Relaxed structures from a DFT study of W on Hf's site in HfO2 (Pca21)

They can include metastable forms and reference structures, such as a clean host or a free molecule. Learned potentials proposed many of the starting structures, and made any amorphous part.

A periodic cell (Hf47O96W, charge +2), relaxed in HSE06:
144
Lattice="-5.245 -10.0681 5.0615 -5.245 5.0341 -10.1229 5.245 -5.0341 -10.1229" pbc="T T T"
Hf -0.143 -1.19 -17.697
O -1.411 0.179 -16.491
O -1.406 -4.844 -16.446
O -0.703 -2.174 -15.918
Hf -2.442 -6.196 -15.166
Hf 0.17 -3.859 -15.176
Hf -2.455 -1.178 -15.19
O -3.845 -5.243 -13.906
O -1.223 -4.861 -13.926
O -3.838 -0.196 -13.921
O -1.215 0.181 -13.939
O -4.596 -7.946 -13.521
O -1.929 -7.21 -13.374
O -4.539 -2.869 -13.384
O 0.721 -2.855 -13.374
O -1.908 -2.182 -13.386
Hf -2.76 -8.903 -12.653
Hf 2.449 -3.846 -12.652
Hf -2.793 1.168 -12.664
Hf -5.424 -6.201 -12.639
Hf -0.166 -6.206 -12.645
Hf -2.795 -3.857 -12.643
Hf -0.177 -1.174 -12.65
O -4.019 -10.251 -11.401
O -1.411 -9.88 -11.383
O -4.037 -5.215 -11.384
O 1.238 -5.22 -11.387
O -1.402 -4.844 -11.388
O -4.028 -0.175 -11.387
O -1.415 0.192 -11.389
O 3.889 -4.777 -11.333
O -3.362 -7.864 -10.916
O -5.967 -7.224 -10.862
O -0.712 -7.206 -10.853
O -3.332 -2.854 -10.85
O -3.353 2.223 -10.887
O 1.945 -2.85 -10.842
O -5.955 -2.169 -10.836
O -0.7 -2.173 -10.842
Hf -2.45 -11.249 -10.111
Hf -5.07 -8.892 -10.12
Hf 0.172 -8.873 -10.125
Hf -2.455 -6.206 -10.122
Hf 2.793 -6.215 -10.126
Hf -5.069 -3.853 -10.113
Hf 0.178 -3.856 -10.111
Hf -2.451 -1.177 -10.115
Hf -5.073 1.175 -10.129
O -3.825 -10.253 -8.855
O -1.202 -9.868 -8.858
O -3.833 -5.22 -8.853
O 1.468 -5.186 -8.851
O -1.194 -4.855 -8.857
O 4.181 -4.79 -8.937
O -3.842 -0.181 -8.86
O -6.463 0.203 -8.855
O -6.464 -4.836 -8.85
O -1.219 0.189 -8.845
O -1.885 -12.237 -8.286
O -4.521 -7.897 -8.324
O 0.728 -7.884 -8.323
O -7.147 -7.218 -8.326
O -1.913 -7.225 -8.33
O 3.34 -7.16 -8.313
O -4.544 -2.858 -8.31
O 0.701 -2.843 -8.313
O -7.177 -2.161 -8.299
O -1.922 -2.173 -8.305
O -4.517 2.189 -8.334
Hf -0.137 -11.207 -7.649
Hf -2.786 -8.901 -7.572
Hf 2.467 -8.874 -7.588
Hf -5.415 -6.216 -7.592
Hf -0.175 -6.218 -7.584
Hf -2.798 -3.859 -7.579
Hf -8.018 -3.845 -7.59
Hf -5.417 -1.17 -7.59
Hf -0.189 -1.174 -7.562
Hf -2.792 1.16 -7.58
Hf 2.429 -3.819 -7.547
O -4.042 -10.259 -6.312
O 1.218 -10.305 -6.316
O -1.399 -10.009 -6.316
O -4.051 -5.224 -6.32
O 1.199 -5.227 -6.321
O -9.405 -5.112 -6.256
O -6.706 -4.882 -6.32
O -1.423 -4.867 -6.322
O -4.039 -0.189 -6.324
O -1.415 0.191 -6.305
O -3.322 -7.918 -5.775
O 1.916 -7.914 -5.785
O -0.725 -7.252 -5.807
O -5.941 -7.216 -5.777
O -3.346 -2.86 -5.776
O 1.897 -2.859 -5.774
O -6.003 -2.205 -5.804
O -0.726 -2.181 -5.772
O -3.331 2.176 -5.782
O -0.618 -12.444 -5.688
O -8.626 -2.945 -5.67
W 0.185 -13.944 -5.065
Hf -2.46 -6.222 -5.051
Hf -5.078 -3.862 -5.051
Hf 0.151 -3.873 -5.053
Hf -2.466 -1.176 -5.051
Hf -2.516 -11.23 -5.006
Hf -5.082 -8.899 -5.049
Hf 0.174 -8.907 -5.048
Hf -7.661 -6.249 -5.023
O -3.842 -10.253 -3.776
O -1.216 -9.891 -3.791
O -9.073 -5.177 -3.841
O -3.835 -5.229 -3.789
O -6.443 -4.856 -3.781
O -1.219 -4.854 -3.791
O -3.844 -0.182 -3.794
O -1.219 0.184 -3.77
O -4.541 -2.86 -3.254
O 0.701 -2.866 -3.261
O -1.927 -12.23 -3.232
O -4.537 -7.899 -3.241
O -7.154 -7.207 -3.24
O -1.912 -7.211 -3.245
O -1.923 -2.162 -3.234
Hf -2.794 -8.88 -2.503
Hf -5.395 -6.213 -2.509
Hf -0.164 -6.213 -2.523
Hf -2.794 -3.868 -2.529
Hf -0.19 -1.205 -2.535
O -1.402 -9.892 -1.265
O -4.023 -5.212 -1.256
O -1.403 -4.84 -1.264
O -4.037 -10.256 -1.232
O -3.328 -7.895 -0.703
O -5.941 -7.202 -0.694
O -3.326 -2.85 -0.721
O -0.715 -2.161 -0.729
Hf -2.454 -11.242 0.016
Hf -5.077 -8.892 0.031
Hf -2.446 -6.201 0
O -3.826 -10.266 1.327
O -3.842 -5.217 1.272
O -4.523 -7.891 1.835

A periodic cell (Hf47O96W, charge +1, net moment 1 μB), relaxed in HSE06:
144
Lattice="-5.245 -10.0681 5.0615 -5.245 5.0341 -10.1229 5.245 -5.0341 -10.1229" pbc="T T T"
Hf -0.164 -1.172 -17.715
O -1.41 0.182 -16.461
O -1.406 -4.844 -16.447
O -0.703 -2.171 -15.911
Hf -2.45 -6.196 -15.175
Hf 0.171 -3.855 -15.176
Hf -2.451 -1.178 -15.183
O -3.845 -5.241 -13.908
O -1.221 -4.857 -13.923
O -3.838 -0.192 -13.918
O -1.213 0.183 -13.924
O -4.592 -7.955 -13.496
O -1.937 -7.212 -13.376
O -4.539 -2.866 -13.378
O 0.715 -2.859 -13.371
O -1.912 -2.179 -13.377
Hf -2.773 -8.912 -12.655
Hf -2.794 1.171 -12.658
Hf -5.424 -6.203 -12.647
Hf -0.169 -6.207 -12.646
Hf -2.797 -3.858 -12.645
Hf 2.458 -3.85 -12.643
Hf -0.173 -1.177 -12.647
O -4.024 -10.253 -11.401
O -1.411 -9.88 -11.387
O -4.036 -5.217 -11.386
O 1.233 -5.224 -11.389
O -1.406 -4.847 -11.388
O -4.03 -0.178 -11.386
O -1.412 0.192 -11.386
O 3.888 -4.787 -11.344
O -3.355 -7.874 -10.906
O -5.956 -7.219 -10.86
O -3.346 2.208 -10.873
O -0.711 -7.208 -10.849
O -3.33 -2.858 -10.845
O 1.914 -2.859 -10.84
O -5.953 -2.169 -10.837
O -0.707 -2.173 -10.84
Hf -2.448 -11.248 -10.114
Hf -5.073 -8.898 -10.12
Hf 0.175 -8.882 -10.114
Hf -2.456 -6.211 -10.122
Hf 2.807 -6.195 -10.12
Hf -5.072 -3.855 -10.115
Hf 0.171 -3.86 -10.114
Hf -2.451 -1.175 -10.115
Hf -5.076 1.177 -10.121
O -3.828 -10.252 -8.861
O -1.203 -9.882 -8.853
O -3.835 -5.221 -8.855
O 1.432 -5.209 -8.855
O -1.209 -4.852 -8.856
O -6.461 -4.842 -8.856
O 4.09 -4.782 -8.878
O -3.839 -0.182 -8.857
O -6.461 0.198 -8.855
O -1.215 0.189 -8.849
O -1.903 -12.24 -8.307
O -4.525 -7.895 -8.324
O 0.716 -7.892 -8.31
O -7.151 -7.214 -8.321
O -1.913 -7.221 -8.329
O 3.331 -7.174 -8.312
O -4.542 -2.859 -8.309
O 0.703 -2.857 -8.311
O -7.171 -2.162 -8.3
O -1.92 -2.172 -8.307
O -4.531 2.179 -8.32
Hf -0.152 -11.24 -7.603
Hf -2.785 -8.902 -7.579
Hf 2.459 -8.881 -7.588
Hf -5.414 -6.215 -7.59
Hf -0.172 -6.21 -7.587
Hf -8.03 -3.854 -7.594
Hf -2.796 -3.859 -7.583
Hf 2.45 -3.845 -7.576
Hf -5.417 -1.17 -7.588
Hf -0.177 -1.178 -7.576
Hf -2.794 1.169 -7.582
O -4.033 -10.26 -6.323
O 1.22 -10.272 -6.321
O -1.402 -9.95 -6.318
O -4.042 -5.222 -6.322
O 1.209 -5.226 -6.325
O -9.349 -5.124 -6.288
O -6.683 -4.866 -6.325
O -1.416 -4.857 -6.323
O -4.036 -0.19 -6.323
O -1.412 0.188 -6.314
O -0.684 -12.36 -5.768
O -3.325 -7.906 -5.781
O 1.918 -7.905 -5.779
O -5.947 -7.211 -5.778
O -0.717 -7.229 -5.796
O -3.34 -2.859 -5.775
O 1.911 -2.864 -5.776
O -5.989 -2.193 -5.794
O -0.716 -2.177 -5.775
O -3.328 2.173 -5.78
O -8.634 -2.893 -5.734
W 0.202 -13.92 -5.055
Hf -5.075 -8.901 -5.055
Hf 0.172 -8.897 -5.054
Hf -2.457 -6.214 -5.053
Hf -5.077 -3.86 -5.055
Hf 0.164 -3.865 -5.056
Hf -2.458 -1.174 -5.05
Hf -2.471 -11.255 -5.036
Hf -7.681 -6.228 -5.041
O -3.835 -10.259 -3.793
O -1.21 -9.886 -3.793
O -9.103 -5.212 -3.825
O -3.838 -5.224 -3.79
O -6.458 -4.85 -3.79
O -1.217 -4.848 -3.792
O -3.838 -0.182 -3.792
O -1.212 0.185 -3.777
O -4.544 -2.86 -3.252
O 0.703 -2.861 -3.255
O -1.926 -12.222 -3.23
O -4.538 -7.899 -3.248
O -7.163 -7.201 -3.248
O -1.914 -7.21 -3.249
O -1.921 -2.16 -3.231
Hf -2.793 -8.891 -2.52
Hf -5.403 -6.212 -2.519
Hf -0.169 -6.209 -2.523
Hf -2.794 -3.858 -2.521
Hf -0.177 -1.184 -2.522
O -1.401 -9.891 -1.271
O -4.03 -5.215 -1.257
O -1.408 -4.843 -1.262
O -4.032 -10.258 -1.249
O -3.326 -7.898 -0.716
O -5.946 -7.207 -0.716
O -3.324 -2.85 -0.712
O -0.708 -2.161 -0.721
Hf -2.452 -11.248 0.006
Hf -5.075 -8.894 0.013
Hf -2.453 -6.206 0.005
O -3.828 -10.267 1.3
O -3.837 -5.22 1.274
O -4.526 -7.892 1.804

A periodic cell (Hf47O96W, net moment 2 μB), relaxed in HSE06:
144
Lattice="-5.245 -10.0681 5.0615 -5.245 5.0341 -10.1229 5.245 -5.0341 -10.1229" pbc="T T T"
Hf -0.172 -1.174 -17.708
O -1.411 -4.847 -16.447
O -1.411 0.188 -16.446
O -0.713 -2.174 -15.903
Hf -2.452 -6.21 -15.177
Hf 0.17 -3.856 -15.177
Hf -2.453 -1.174 -15.178
O -3.838 -5.217 -13.918
O -1.214 -4.844 -13.915
O -3.845 -0.187 -13.917
O -1.215 0.189 -13.915
O -4.538 -7.895 -13.376
O -1.919 -7.203 -13.369
O -4.544 -2.856 -13.374
O 0.706 -2.856 -13.372
O -1.917 -2.167 -13.37
Hf -0.17 -6.211 -12.651
Hf -2.793 -8.893 -12.647
Hf -5.414 -6.211 -12.647
Hf -2.794 -3.855 -12.648
Hf 2.45 -3.859 -12.647
Hf -0.167 -1.165 -12.64
Hf -2.791 1.177 -12.644
O -4.034 -10.255 -11.38
O -1.412 -9.879 -11.382
O -4.034 -5.217 -11.387
O 1.212 -5.22 -11.387
O -1.408 -4.843 -11.383
O 3.836 -4.846 -11.386
O -4.037 -0.188 -11.388
O -1.411 0.19 -11.385
O -5.964 -2.182 -10.876
O -3.333 -7.891 -10.847
O -5.95 -7.206 -10.839
O -0.705 -7.205 -10.849
O -3.331 -2.858 -10.841
O 1.912 -2.858 -10.843
O -0.703 -2.169 -10.838
O -3.329 2.172 -10.838
Hf -2.454 -11.238 -10.107
Hf -5.072 -8.892 -10.111
Hf 0.165 -8.891 -10.115
Hf -2.453 -6.209 -10.122
Hf 2.79 -6.211 -10.117
Hf -5.076 -3.858 -10.119
Hf 0.169 -3.86 -10.113
Hf -2.448 -1.173 -10.114
Hf -5.075 1.177 -10.116
O -3.836 -5.221 -8.856
O 1.407 -5.221 -8.857
O -6.455 -4.849 -8.856
O 4.03 -4.847 -8.855
O -3.836 -0.188 -8.855
O -6.457 0.184 -8.857
O -1.213 0.189 -8.855
O -3.831 -10.245 -8.841
O -1.209 -9.882 -8.849
O -1.216 -4.842 -8.841
O -1.916 -12.242 -8.305
O -4.538 -7.892 -8.306
O 0.706 -7.895 -8.31
O -7.161 -7.205 -8.304
O -1.91 -7.216 -8.342
O 3.328 -7.207 -8.31
O -4.538 -2.865 -8.31
O 0.707 -2.86 -8.309
O -7.155 -2.177 -8.321
O -1.916 -2.174 -8.307
O -4.541 2.172 -8.308
Hf -0.17 -11.244 -7.585
Hf -2.788 -8.868 -7.56
Hf 2.449 -8.892 -7.585
Hf -5.404 -6.208 -7.58
Hf -0.185 -6.218 -7.58
Hf -8.035 -3.86 -7.588
Hf -2.792 -3.868 -7.579
Hf 2.45 -3.862 -7.587
Hf -5.413 -1.178 -7.581
Hf -0.171 -1.171 -7.589
Hf -2.793 1.176 -7.585
O 1.21 -10.252 -6.324
O -4.032 -10.231 -6.312
O -1.411 -9.886 -6.319
O -9.271 -5.222 -6.325
O -3.997 -5.241 -6.317
O 1.208 -5.219 -6.326
O -1.413 -4.862 -6.295
O -6.639 -4.841 -6.326
O -4.031 -0.185 -6.323
O -1.408 0.189 -6.324
O -0.706 -12.242 -5.777
O -3.33 -7.853 -5.753
O 1.901 -7.888 -5.782
O -5.957 -7.199 -5.776
O -0.74 -7.213 -5.797
O -8.573 -2.862 -5.783
O -3.331 -2.858 -5.783
O 1.916 -2.863 -5.775
O -5.95 -2.175 -5.777
O -0.707 -2.174 -5.783
O -3.329 2.175 -5.777
Hf 0.17 -13.928 -5.056
Hf -2.453 -11.245 -5.052
Hf 0.159 -8.89 -5.056
Hf -7.696 -6.205 -5.056
Hf -5.062 -3.873 -5.061
Hf 0.174 -3.854 -5.056
Hf -2.452 -1.174 -5.056
Hf -5.065 -8.869 -5.044
W -2.414 -6.182 -5.026
O -3.83 -10.255 -3.787
O -1.213 -9.882 -3.79
O -3.839 -5.255 -3.807
O -9.083 -5.222 -3.791
O -6.46 -4.843 -3.793
O -1.245 -4.841 -3.803
O -3.838 -0.188 -3.794
O -1.213 0.188 -3.795
O -7.164 -7.205 -3.25
O -1.916 -7.204 -3.335
O -4.541 -2.873 -3.253
O -1.916 -12.242 -3.247
O -4.55 -7.912 -3.218
O 0.698 -2.868 -3.245
O -1.92 -2.17 -3.247
Hf -2.793 -8.893 -2.53
Hf -5.419 -6.211 -2.524
Hf -0.167 -6.201 -2.533
Hf -2.802 -3.864 -2.533
Hf -0.173 -1.174 -2.524
O -4.027 -10.254 -1.263
O -1.411 -9.881 -1.264
O -4.036 -5.217 -1.268
O -1.41 -4.847 -1.271
O -3.326 -7.889 -0.727
O -5.953 -7.203 -0.711
O -3.329 -2.862 -0.72
O -0.705 -2.17 -0.716
Hf -2.449 -11.242 0.008
Hf -5.073 -8.891 0.003
Hf -2.453 -6.205 0.005
O -3.836 -10.256 1.268
O -3.834 -5.221 1.266
O -4.534 -7.894 1.809

A periodic cell (Hf47O96W, charge +2), relaxed in DD-r2SCAN (21.2% exact exchange):
144
Lattice="-5.2256 -10.0338 5.043 -5.2256 5.0169 -10.086 5.2256 -5.0169 -10.086" pbc="T T T"
Hf -0.143 -1.182 -17.634
O -1.393 -4.821 -16.389
O -1.397 0.186 -16.43
O -0.693 -2.157 -15.85
Hf -2.433 -6.17 -15.112
Hf 0.169 -3.846 -15.123
Hf -2.446 -1.171 -15.135
O -3.838 -5.228 -13.859
O -1.225 -4.836 -13.877
O -3.831 -0.199 -13.873
O -1.217 0.188 -13.889
O -4.584 -7.922 -13.459
O -1.927 -7.174 -13.314
O -4.528 -2.864 -13.325
O 0.713 -2.852 -13.313
O -1.907 -2.164 -13.326
Hf -2.752 -8.87 -12.61
Hf -5.401 -6.177 -12.595
Hf -0.163 -6.181 -12.6
Hf -2.783 -3.843 -12.599
Hf 2.44 -3.832 -12.608
Hf -0.174 -1.166 -12.605
Hf -2.781 1.163 -12.62
O -3.996 -10.221 -11.363
O -1.398 -9.838 -11.344
O -4.013 -5.201 -11.345
O 1.245 -5.207 -11.349
O -1.387 -4.819 -11.349
O 3.891 -4.747 -11.291
O -4.005 -0.179 -11.348
O -1.401 0.199 -11.349
O -3.342 -7.844 -10.865
O -5.936 -7.19 -10.812
O -0.701 -7.171 -10.802
O -3.312 -2.851 -10.799
O 1.944 -2.848 -10.792
O -5.926 -2.151 -10.786
O -0.69 -2.156 -10.791
O -3.335 2.21 -10.839
Hf -2.441 -11.206 -10.077
Hf -5.051 -8.863 -10.084
Hf 0.171 -8.845 -10.089
Hf -2.445 -6.181 -10.087
Hf 2.782 -6.191 -10.09
Hf -5.051 -3.841 -10.078
Hf 0.177 -3.843 -10.076
Hf -2.442 -1.169 -10.079
Hf -5.055 1.171 -10.094
O 4.15 -4.763 -8.902
O -3.818 -10.222 -8.825
O -1.205 -9.828 -8.827
O -3.826 -5.206 -8.823
O 1.452 -5.175 -8.822
O -6.447 -4.812 -8.82
O -1.199 -4.83 -8.827
O -3.834 -0.183 -8.83
O -6.446 0.21 -8.826
O -1.221 0.196 -8.814
O -4.51 -7.877 -8.282
O 0.718 -7.865 -8.281
O -7.126 -7.185 -8.285
O -1.911 -7.191 -8.29
O 3.32 -7.127 -8.272
O -4.533 -2.854 -8.269
O 0.693 -2.841 -8.272
O -1.921 -2.155 -8.264
O -7.157 -2.144 -8.258
O -4.507 2.176 -8.292
O -1.885 -12.186 -8.245
Hf -0.137 -11.168 -7.62
Hf 2.458 -8.845 -7.562
Hf -5.393 -6.192 -7.566
Hf -0.172 -6.192 -7.56
Hf -7.987 -3.833 -7.566
Hf -2.786 -3.846 -7.554
Hf -5.396 -1.163 -7.564
Hf -2.781 1.157 -7.553
Hf -2.774 -8.872 -7.545
Hf 2.424 -3.81 -7.525
Hf -0.185 -1.167 -7.537
O 1.222 -10.273 -6.297
O -4.018 -10.229 -6.292
O -1.385 -9.964 -6.294
O -4.027 -5.21 -6.299
O 1.205 -5.214 -6.301
O -6.672 -4.857 -6.299
O -1.408 -4.842 -6.302
O -4.016 -0.193 -6.303
O -1.401 0.198 -6.284
O -9.358 -5.099 -6.236
O 1.917 -7.893 -5.753
O -0.715 -7.216 -5.776
O -5.975 -2.19 -5.773
O -0.612 -12.385 -5.656
O -3.302 -7.897 -5.743
O -5.913 -7.181 -5.744
O -3.326 -2.856 -5.744
O 1.899 -2.857 -5.745
O -0.714 -2.164 -5.74
O -3.311 2.163 -5.749
O -8.594 -2.938 -5.638
W 0.182 -13.897 -5.05
Hf -2.502 -11.19 -4.991
Hf -5.062 -8.869 -5.032
Hf 0.173 -8.877 -5.032
Hf -7.635 -6.221 -5.008
Hf -2.451 -6.196 -5.035
Hf 0.152 -3.861 -5.039
Hf -5.06 -3.85 -5.035
Hf -2.456 -1.169 -5.034
O -3.834 -10.223 -3.766
O -1.217 -9.85 -3.779
O -9.053 -5.161 -3.83
O -3.829 -5.215 -3.779
O -6.429 -4.83 -3.771
O -1.222 -4.829 -3.781
O -3.836 -0.185 -3.782
O -1.22 0.19 -3.757
O -1.924 -12.179 -3.211
O -4.528 -7.879 -3.217
O -7.137 -7.171 -3.218
O -1.912 -7.177 -3.222
O -4.53 -2.856 -3.232
O 0.693 -2.862 -3.24
O -1.922 -2.145 -3.209
Hf -2.782 -8.851 -2.496
Hf -5.376 -6.188 -2.503
Hf -0.163 -6.187 -2.516
Hf -2.783 -3.855 -2.522
Hf -0.185 -1.198 -2.527
O -1.389 -9.85 -1.262
O -4.001 -5.199 -1.255
O -1.39 -4.815 -1.262
O -4.014 -10.225 -1.231
O -3.309 -7.875 -0.689
O -5.912 -7.168 -0.681
O -3.306 -2.847 -0.707
O -0.705 -2.142 -0.715
Hf -2.445 -11.201 0.013
Hf -5.058 -8.862 0.028
Hf -2.438 -6.176 -0.002
O -3.818 -10.235 1.318
O -3.834 -5.203 1.264
O -4.513 -7.871 1.84

A periodic cell (Hf47O96W, charge +1, net moment 1 μB), relaxed in DD-r2SCAN (21.2% exact exchange):
144
Lattice="-5.2256 -10.0338 5.043 -5.2256 5.0169 -10.086 5.2256 -5.0169 -10.086" pbc="T T T"
Hf -0.163 -1.167 -17.65
O -1.394 -4.821 -16.389
O -1.397 0.188 -16.402
O -0.694 -2.156 -15.841
Hf -2.441 -6.171 -15.121
Hf 0.17 -3.843 -15.122
Hf -2.444 -1.171 -15.128
O -3.838 -5.226 -13.86
O -1.224 -4.833 -13.873
O -3.831 -0.196 -13.869
O -1.216 0.189 -13.874
O -4.579 -7.932 -13.435
O -1.935 -7.179 -13.316
O -4.529 -2.862 -13.318
O 0.706 -2.856 -13.31
O -1.911 -2.162 -13.317
Hf -2.762 -8.881 -12.609
Hf -5.402 -6.18 -12.601
Hf -0.167 -6.183 -12.601
Hf -2.785 -3.845 -12.6
Hf 2.449 -3.838 -12.598
Hf -0.171 -1.169 -12.602
Hf -2.783 1.166 -12.613
O -4.002 -10.223 -11.36
O -1.398 -9.839 -11.346
O -4.013 -5.204 -11.346
O 1.237 -5.211 -11.349
O -1.392 -4.824 -11.348
O 3.882 -4.762 -11.304
O -4.007 -0.182 -11.345
O -1.399 0.198 -11.346
O -3.337 -7.853 -10.854
O -5.928 -7.186 -10.809
O -0.702 -7.174 -10.798
O -3.311 -2.855 -10.794
O 1.913 -2.856 -10.789
O -5.925 -2.153 -10.786
O -0.698 -2.156 -10.789
O -3.327 2.194 -10.823
Hf -2.44 -11.206 -10.079
Hf -5.055 -8.869 -10.083
Hf 0.173 -8.853 -10.078
Hf -2.447 -6.186 -10.086
Hf 2.795 -6.171 -10.084
Hf -5.054 -3.843 -10.08
Hf 0.17 -3.847 -10.079
Hf -2.443 -1.168 -10.08
Hf -5.058 1.173 -10.085
O -3.822 -10.222 -8.829
O -1.206 -9.842 -8.822
O -3.828 -5.208 -8.824
O 1.419 -5.196 -8.824
O -6.445 -4.818 -8.825
O -1.213 -4.828 -8.825
O 4.066 -4.761 -8.846
O -3.832 -0.186 -8.826
O -6.445 0.204 -8.825
O -1.218 0.195 -8.819
O -1.903 -12.19 -8.266
O -4.515 -7.875 -8.282
O 0.706 -7.871 -8.269
O -7.13 -7.181 -8.28
O -1.912 -7.188 -8.287
O 3.312 -7.142 -8.27
O -4.532 -2.856 -8.268
O 0.695 -2.854 -8.269
O -1.919 -2.156 -8.266
O -7.151 -2.146 -8.259
O -4.521 2.165 -8.278
Hf -0.152 -11.2 -7.576
Hf -2.774 -8.872 -7.552
Hf 2.45 -8.852 -7.561
Hf -5.393 -6.191 -7.563
Hf -0.171 -6.186 -7.561
Hf -7.999 -3.841 -7.568
Hf -2.784 -3.846 -7.557
Hf -5.396 -1.163 -7.562
Hf -0.175 -1.17 -7.55
Hf -2.783 1.165 -7.555
Hf 2.441 -3.834 -7.55
O -4.01 -10.23 -6.301
O 1.223 -10.241 -6.3
O -1.389 -9.907 -6.295
O -4.019 -5.209 -6.301
O 1.212 -5.213 -6.303
O -9.304 -5.113 -6.265
O -6.65 -4.842 -6.303
O -1.403 -4.833 -6.302
O -4.013 -0.194 -6.301
O -1.399 0.195 -6.292
O -0.708 -7.195 -5.763
O -5.96 -2.178 -5.761
O -0.679 -12.308 -5.737
O -3.306 -7.885 -5.748
O 1.917 -7.885 -5.746
O -5.919 -7.177 -5.745
O -8.596 -2.888 -5.702
O -3.32 -2.856 -5.742
O 1.91 -2.861 -5.744
O -0.706 -2.16 -5.743
O -3.309 2.159 -5.748
W 0.201 -13.874 -5.036
Hf -2.461 -11.214 -5.02
Hf -5.057 -8.871 -5.038
Hf 0.17 -8.868 -5.036
Hf -7.655 -6.202 -5.025
Hf -2.448 -6.189 -5.035
Hf 0.163 -3.853 -5.039
Hf -5.058 -3.848 -5.038
Hf -2.449 -1.167 -5.032
O -3.828 -10.229 -3.78
O -1.212 -9.847 -3.78
O -9.076 -5.198 -3.811
O -3.832 -5.21 -3.778
O -6.442 -4.826 -3.778
O -1.22 -4.824 -3.78
O -3.831 -0.186 -3.779
O -1.215 0.191 -3.765
O -1.924 -12.174 -3.209
O -4.528 -7.879 -3.224
O -7.144 -7.167 -3.226
O -1.913 -7.177 -3.226
O -4.533 -2.857 -3.229
O 0.694 -2.857 -3.232
O -1.92 -2.144 -3.208
Hf -2.782 -8.862 -2.512
Hf -5.383 -6.188 -2.511
Hf -0.168 -6.185 -2.515
Hf -2.783 -3.846 -2.513
Hf -0.174 -1.177 -2.513
O -1.389 -9.85 -1.267
O -4.007 -5.202 -1.255
O -1.395 -4.819 -1.259
O -4.009 -10.228 -1.246
O -3.307 -7.878 -0.702
O -5.917 -7.174 -0.702
O -3.305 -2.847 -0.698
O -0.698 -2.145 -0.707
Hf -2.443 -11.207 0.005
Hf -5.057 -8.865 0.012
Hf -2.445 -6.181 0.004
O -3.82 -10.237 1.294
O -3.83 -5.207 1.267
O -4.516 -7.871 1.809
